Relaxed structures: TiPd2Sn

In TiPd2Sn, one Pd atom in 16 was replaced by Co, Ag or Pt. All runs used one cell of 32 atoms, in which the atoms and the lattice relaxed.

TiPd2Sn (Fm-3m), relaxed in r2SCAN:
{"group": "Fm-3m", "cell": {"a": 6.418}, "sites": [["Pd", "8c", 0.25, 0.25, 0.25], ["Sn", "4b", 0, 0, 0.5], ["Ti", "4a", 0, 0, 0]]}

TiPd2Sn (Fm-3m), relaxed in PBEsol:
{"group": "Fm-3m", "cell": {"a": 6.379}, "sites": [["Pd", "8c", 0.25, 0.25, 0.25], ["Sn", "4b", 0, 0, 0.5], ["Ti", "4a", 0, 0, 0]]}

TiPd2Sn (Fm-3m), relaxed in r2SCAN+rVV10:
{"group": "Fm-3m", "cell": {"a": 6.394}, "sites": [["Pd", "8c", 0.25, 0.25, 0.25], ["Sn", "4b", 0, 0, 0.5], ["Ti", "4a", 0, 0, 0]]}

Co substituting for Pd in TiPd2Sn (Fm-3m), 1 in 16, relaxed in r2SCAN:
{"group": "F-43m", "cell": {"a": 12.807}, "sites": [["Co", "4a", 0, 0, 0], ["Pd", "4b", 0, 0, 0.5], ["Pd", "4c", 0.25, 0.25, 0.25], ["Pd", "4d", 0.25, 0.25, 0.75], ["Pd", "24f", 0, 0, 0.2657], ["Pd", "24g", 0.0048, 0.25, 0.75], ["Sn", "16e", 0.1218, 0.1218, 0.8782], ["Sn", "16e", 0.1301, 0.1301, 0.3699], ["Ti", "16e", 0.1123, 0.1123, 0.1123], ["Ti", "16e", 0.1246, 0.1246, 0.6246]]}

Co substituting for Pd in TiPd2Sn (Fm-3m), 1 in 16, relaxed in PBEsol:
{"group": "F-43m", "cell": {"a": 12.726}, "sites": [["Co", "4a", 0, 0, 0], ["Pd", "4b", 0, 0, 0.5], ["Pd", "4c", 0.25, 0.25, 0.25], ["Pd", "4d", 0.25, 0.25, 0.75], ["Pd", "24f", 0, 0, 0.2638], ["Pd", "24g", 0.0033, 0.25, 0.75], ["Sn", "16e", 0.1219, 0.1219, 0.8781], ["Sn", "16e", 0.1295, 0.1295, 0.3705], ["Ti", "16e", 0.1134, 0.1134, 0.1134], ["Ti", "16e", 0.1249, 0.1249, 0.6249]]}

Co substituting for Pd in TiPd2Sn (Fm-3m), 1 in 16, relaxed in r2SCAN+rVV10:
{"group": "F-43m", "cell": {"a": 12.756}, "sites": [["Co", "4a", 0, 0, 0], ["Pd", "4b", 0, 0, 0.5], ["Pd", "4c", 0.25, 0.25, 0.25], ["Pd", "4d", 0.25, 0.25, 0.75], ["Pd", "24f", 0, 0, 0.2646], ["Pd", "24g", 0.0043, 0.25, 0.75], ["Sn", "16e", 0.1217, 0.1217, 0.8783], ["Sn", "16e", 0.1298, 0.1298, 0.3702], ["Ti", "16e", 0.1132, 0.1132, 0.1132], ["Ti", "16e", 0.1248, 0.1248, 0.6248]]}

Ag substituting for Pd in TiPd2Sn (Fm-3m), 1 in 16, relaxed in r2SCAN:
{"group": "F-43m", "cell": {"a": 12.863}, "sites": [["Ag", "4a", 0, 0, 0], ["Pd", "4b", 0, 0, 0.5], ["Pd", "4c", 0.25, 0.25, 0.25], ["Pd", "4d", 0.25, 0.25, 0.75], ["Pd", "24f", 0, 0, 0.2443], ["Pd", "24g", 0.0007, 0.25, 0.25], ["Sn", "16e", 0.1237, 0.1237, 0.3763], ["Sn", "16e", 0.1272, 0.1272, 0.8728], ["Ti", "16e", 0.1244, 0.1244, 0.6244], ["Ti", "16e", 0.1278, 0.1278, 0.1278]]}

Ag substituting for Pd in TiPd2Sn (Fm-3m), 1 in 16, relaxed in PBEsol:
{"group": "F-43m", "cell": {"a": 12.783}, "sites": [["Ag", "4a", 0, 0, 0], ["Pd", "4b", 0, 0, 0.5], ["Pd", "4c", 0.25, 0.25, 0.25], ["Pd", "4d", 0.25, 0.25, 0.75], ["Pd", "24f", 0, 0, 0.245], ["Pd", "24g", 0.0003, 0.25, 0.75], ["Sn", "16e", 0.1239, 0.1239, 0.3761], ["Sn", "16e", 0.1269, 0.1269, 0.8731], ["Ti", "16e", 0.1243, 0.1243, 0.6243], ["Ti", "16e", 0.128, 0.128, 0.128]]}

Ag substituting for Pd in TiPd2Sn (Fm-3m), 1 in 16, relaxed in r2SCAN+rVV10:
{"group": "F-43m", "cell": {"a": 12.814}, "sites": [["Ag", "4a", 0, 0, 0], ["Pd", "4b", 0, 0, 0.5], ["Pd", "4c", 0.25, 0.25, 0.25], ["Pd", "4d", 0.25, 0.25, 0.75], ["Pd", "24f", 0, 0, 0.2446], ["Pd", "24g", 0.0006, 0.25, 0.25], ["Sn", "16e", 0.1237, 0.1237, 0.3763], ["Sn", "16e", 0.1271, 0.1271, 0.8729], ["Ti", "16e", 0.1244, 0.1244, 0.6244], ["Ti", "16e", 0.1277, 0.1277, 0.1277]]}

Pt substituting for Pd in TiPd2Sn (Fm-3m), 1 in 16, relaxed in r2SCAN:
{"group": "F-43m", "cell": {"a": 12.848}, "sites": [["Pd", "4b", 0, 0, 0.5], ["Pd", "4c", 0.25, 0.25, 0.25], ["Pd", "4d", 0.25, 0.25, 0.75], ["Pd", "24f", 0, 0, 0.2594], ["Pd", "24g", 0.001, 0.25, 0.75], ["Pt", "4a", 0, 0, 0], ["Sn", "16e", 0.1251, 0.1251, 0.8749], ["Sn", "16e", 0.1273, 0.1273, 0.3727], ["Ti", "16e", 0.1214, 0.1214, 0.1214], ["Ti", "16e", 0.1249, 0.1249, 0.6249]]}

Pt substituting for Pd in TiPd2Sn (Fm-3m), 1 in 16, relaxed in PBEsol:
{"group": "F-43m", "cell": {"a": 12.768}, "sites": [["Pd", "4b", 0, 0, 0.5], ["Pd", "4c", 0.25, 0.25, 0.25], ["Pd", "4d", 0.25, 0.25, 0.75], ["Pd", "24f", 0, 0, 0.2576], ["Pd", "24g", 0.0002, 0.25, 0.25], ["Pt", "4a", 0, 0, 0], ["Sn", "16e", 0.1255, 0.1255, 0.8745], ["Sn", "16e", 0.1267, 0.1267, 0.3733], ["Ti", "16e", 0.1218, 0.1218, 0.1218], ["Ti", "16e", 0.125, 0.125, 0.625]]}

Pt substituting for Pd in TiPd2Sn (Fm-3m), 1 in 16, relaxed in r2SCAN+rVV10:
{"group": "F-43m", "cell": {"a": 12.799}, "sites": [["Pd", "4b", 0, 0, 0.5], ["Pd", "4c", 0.25, 0.25, 0.25], ["Pd", "4d", 0.25, 0.25, 0.75], ["Pd", "24f", 0, 0, 0.2587], ["Pd", "24g", 0.0008, 0.25, 0.75], ["Pt", "4a", 0, 0, 0], ["Sn", "16e", 0.1252, 0.1252, 0.8748], ["Sn", "16e", 0.1271, 0.1271, 0.3729], ["Ti", "16e", 0.1217, 0.1217, 0.1217], ["Ti", "16e", 0.1249, 0.1249, 0.6249]]}
